Relaxed surfaces of Hf5CuSn3 (P63/mcm)

Miller indices refer to the conventional cell with roughly a = 8.5 Å, c = 5.8 Å. A slab's termination, or an adsorbate's site, needn't be the most stable one. Unless it was free, the lattice is the bulk crystal's, which may come from another functional.

A (10-10) slab (4 Cu, 20 Hf and 12 Sn atoms), relaxed in PBEsol:
36
Lattice="5.7458 0 0 0 8.4871 0 0 0 28.0378" pbc="T T F"
Sn 1.436 2.573 7.444
Sn 4.309 5.914 7.444
Hf 0 0 8.012
Hf 2.873 0 8.012
Hf 4.309 3.052 8.263
Hf 1.436 5.435 8.263
Cu 0 4.244 10.123
Cu 2.873 4.244 10.123
Sn 4.309 1.021 10.38
Hf 1.436 2.009 10.434
Hf 4.309 6.478 10.434
Sn 1.436 7.466 10.38
Hf 4.309 3.224 12.229
Hf 1.436 5.263 12.229
Hf 0 0 12.784
Hf 2.873 0 12.784
Sn 1.436 2.572 13.252
Sn 4.309 5.915 13.252
Sn 4.309 1.672 14.785
Sn 1.436 6.815 14.785
Hf 0 4.244 15.254
Hf 2.873 4.244 15.254
Hf 1.436 1.02 15.808
Hf 4.309 7.467 15.808
Hf 4.309 2.234 17.604
Hf 1.436 6.253 17.604
Sn 1.436 3.222 17.658
Sn 4.309 5.265 17.658
Cu 0 0 17.915
Cu 2.873 0 17.915
Hf 1.436 1.191 19.774
Hf 4.309 7.296 19.774
Hf 0 4.244 20.026
Hf 2.873 4.244 20.026
Sn 4.309 1.671 20.594
Sn 1.436 6.816 20.594

A (0001) slab (8 Cu, 40 Hf and 24 Sn atoms), relaxed in PBEsol:
72
Lattice="8.4871 0 0 0 14.7001 0 0 0 26.4917" pbc="T T F"
Hf 4.245 2.477 7.714
Cu 4.248 7.348 7.746
Hf 0.003 9.774 7.719
Sn 1.572 2.891 8.666
Sn 0.977 7.262 8.737
Sn 1.692 11.891 8.696
Sn 5.139 14.637 8.717
Sn 5.991 4.51 8.76
Sn 5.848 10.274 8.778
Hf 2.14 0.051 9.131
Hf 7.352 1.835 9.141
Hf 3.193 5.349 9.107
Hf 6.505 7.414 9.115
Hf 3.085 9.285 9.108
Hf 7.427 12.832 9.148
Hf 0.031 4.879 10.254
Cu 4.25 7.345 10.328
Hf 4.214 12.276 10.251
Hf 4.226 2.443 10.395
Hf 0.019 9.808 10.395
Cu 8.478 0.008 10.469
Hf 1.141 2.035 11.716
Sn 6.845 2.867 11.839
Hf 5.385 5.447 11.773
Sn 7.59 7.321 11.833
Hf 2.041 7.376 11.752
Hf 5.379 9.225 11.8
Sn 6.789 11.837 11.831
Hf 1.106 12.685 11.752
Hf 6.171 14.693 11.776
Sn 2.613 4.549 11.862
Sn 2.647 10.206 11.85
Sn 3.225 14.678 11.855
Cu 0.017 0.032 13.081
Hf 4.234 2.453 13.223
Hf 0.008 9.794 13.219
Hf 0.009 4.897 13.269
Hf 4.235 12.256 13.272
Cu 4.227 7.318 13.411
Sn 1.631 2.801 14.63
Sn 1.018 7.372 14.637
Sn 1.596 11.844 14.642
Sn 5.141 0.029 14.659
Hf 7.345 1.904 14.719
Sn 5.886 4.483 14.652
Hf 6.56 7.357 14.716
Hf 3.138 9.365 14.739
Sn 5.942 10.214 14.66
Hf 7.352 12.825 14.691
Hf 2.203 14.674 14.74
Hf 3.103 5.315 14.776
Cu 4.252 7.342 16.023
Hf 0.018 4.908 16.096
Hf 4.225 12.242 16.097
Cu 8.48 0.005 16.163
Hf 4.212 2.471 16.237
Hf 0.029 9.774 16.241
Hf 5.303 9.218 17.344
Hf 1.051 2.001 17.384
Hf 5.378 5.515 17.351
Hf 2.104 7.299 17.36
Hf 1.159 12.765 17.384
Hf 6.225 14.636 17.377
Sn 6.739 2.841 17.732
Sn 6.883 11.776 17.714
Sn 3.267 0.088 17.755
Sn 2.672 4.459 17.825
Sn 7.591 7.413 17.775
Sn 2.552 10.159 17.795
Cu 8.482 0.002 18.746
Hf 8.486 4.873 18.778
Hf 4.24 12.276 18.773

A (11-22) slab (10 Cu, 50 Hf and 30 Sn atoms), relaxed in PBEsol with the first 24 atoms held:
90
Lattice="10.2492 0 0 0 14.7001 0 0 0 25.8189" pbc="T T F"
Hf 1.436 5.418 11.095
Hf 1.436 9.282 11.095
Sn 6.432 7.35 11.182
Sn 9.967 0 12.258
Hf 4.714 1.932 12.345
Hf 4.714 12.768 12.345
Sn 9.402 4.506 12.64
Sn 9.402 10.194 12.64
Hf 3.97 7.35 12.848
Cu 6.442 0 12.909
Hf 1.318 2.45 12.909
Hf 6.442 4.9 12.909
Cu 1.318 7.35 12.909
Hf 6.442 9.8 12.909
Hf 1.318 12.25 12.909
Hf 8.915 7.35 12.971
Sn 3.483 4.506 13.178
Sn 3.483 10.194 13.178
Hf 8.171 1.932 13.474
Hf 8.171 12.768 13.474
Sn 2.918 0 13.561
Sn 6.453 7.35 14.637
Hf 1.2 5.418 14.724
Hf 1.2 9.282 14.724
Sn 6.386 0 7.652
Sn 6.138 4.646 7.665
Sn 6.138 10.054 7.665
Hf 1.757 1.874 7.895
Cu 8.28 7.35 7.94
Hf 1.757 12.826 7.895
Cu 3.674 0 8.034
Hf 8.106 2.453 8.178
Sn 0.226 4.44 8.177
Hf 3.169 4.852 8.207
Hf 3.169 9.848 8.207
Sn 0.226 10.26 8.177
Hf 8.106 12.247 8.178
Hf 0.731 7.35 8.447
Hf 5.622 7.35 8.385
Sn 9.868 0 8.576
Hf 4.888 2.236 8.796
Hf 4.888 12.464 8.796
Hf 8.251 5.466 9.797
Hf 8.251 9.234 9.797
Sn 3.214 7.35 9.881
Cu 4.94 0 10.321
Hf 2.191 0 10.446
Sn 2.659 2.898 10.415
Sn 2.659 11.802 10.415
Hf 7.556 0 10.527
Hf 9.963 2.422 10.451
Hf 4.851 4.915 10.533
Hf 4.851 9.785 10.533
Hf 9.963 12.278 10.451
Cu 9.947 7.35 10.693
Sn 7.023 2.881 10.843
Sn 7.023 11.819 10.843
Sn 5.861 2.881 14.976
Sn 5.861 11.819 14.976
Cu 2.938 7.35 15.126
Hf 5.329 0 15.292
Hf 8.034 4.915 15.286
Hf 8.034 9.785 15.286
Hf 0.444 0 15.373
Hf 2.921 2.422 15.368
Sn 10.226 2.898 15.404
Sn 10.226 11.802 15.404
Hf 2.921 12.278 15.368
Cu 7.945 0 15.498
Sn 9.671 7.35 15.938
Hf 4.634 5.466 16.022
Hf 4.634 9.234 16.022
Hf 7.996 2.236 17.023
Hf 7.996 12.464 17.023
Sn 3.017 0 17.243
Hf 1.904 7.35 17.372
Hf 7.263 7.35 17.434
Hf 4.779 2.453 17.641
Sn 2.41 4.44 17.642
Hf 9.716 4.852 17.612
Hf 9.716 9.848 17.612
Sn 2.41 10.26 17.642
Hf 4.779 12.247 17.641
Cu 9.21 0 17.784
Hf 0.879 1.874 17.923
Cu 4.605 7.35 17.879
Hf 0.879 12.826 17.923
Sn 6.498 0 18.167
Sn 6.747 4.646 18.154
Sn 6.747 10.054 18.154

A (11-20) slab (6 Cu, 30 Hf and 18 Sn atoms), relaxed in PBEsol:
54
Lattice="5.7458 0 0 0 14.7001 0 0 0 27.9484" pbc="T T F"
Hf 4.309 0 7.894
Sn 4.309 2.926 7.921
Sn 4.309 11.774 7.921
Hf 1.436 2.188 8.662
Hf 1.436 12.512 8.662
Sn 4.309 7.35 8.772
Cu 0.272 0 9.632
Cu 2.601 0 9.632
Hf 2.91 4.814 9.744
Hf 5.709 4.814 9.744
Hf 2.91 9.886 9.744
Hf 5.709 9.886 9.744
Sn 1.436 7.35 10.474
Hf 4.309 1.832 10.761
Hf 4.309 12.868 10.761
Sn 1.436 2.839 11.418
Sn 1.436 11.862 11.418
Hf 4.309 7.35 11.763
Hf 1.436 0 12.04
Sn 4.309 4.479 12.359
Sn 4.309 10.221 12.359
Hf 1.436 5.481 12.792
Hf 1.436 9.219 12.792
Sn 4.309 0 12.981
Hf 0 2.424 13.974
Hf 2.873 2.424 13.974
Cu 0 7.35 13.974
Cu 2.873 7.35 13.974
Hf 0 12.276 13.974
Hf 2.873 12.276 13.974
Sn 1.436 0 14.967
Hf 4.309 5.481 15.157
Hf 4.309 9.219 15.157
Sn 1.436 4.479 15.589
Sn 1.436 10.221 15.589
Hf 4.309 0 15.908
Hf 1.436 7.35 16.186
Sn 4.309 2.839 16.53
Sn 4.309 11.862 16.53
Hf 1.436 1.832 17.187
Hf 1.436 12.868 17.187
Sn 4.309 7.35 17.475
Hf 0.037 4.814 18.205
Hf 2.836 4.814 18.205
Hf 0.037 9.886 18.205
Hf 2.836 9.886 18.205
Cu 3.145 0 18.317
Cu 5.474 0 18.317
Sn 1.436 7.35 19.176
Hf 4.309 2.188 19.287
Hf 4.309 12.512 19.287
Sn 1.436 2.926 20.028
Sn 1.436 11.774 20.028
Hf 1.436 0 20.054
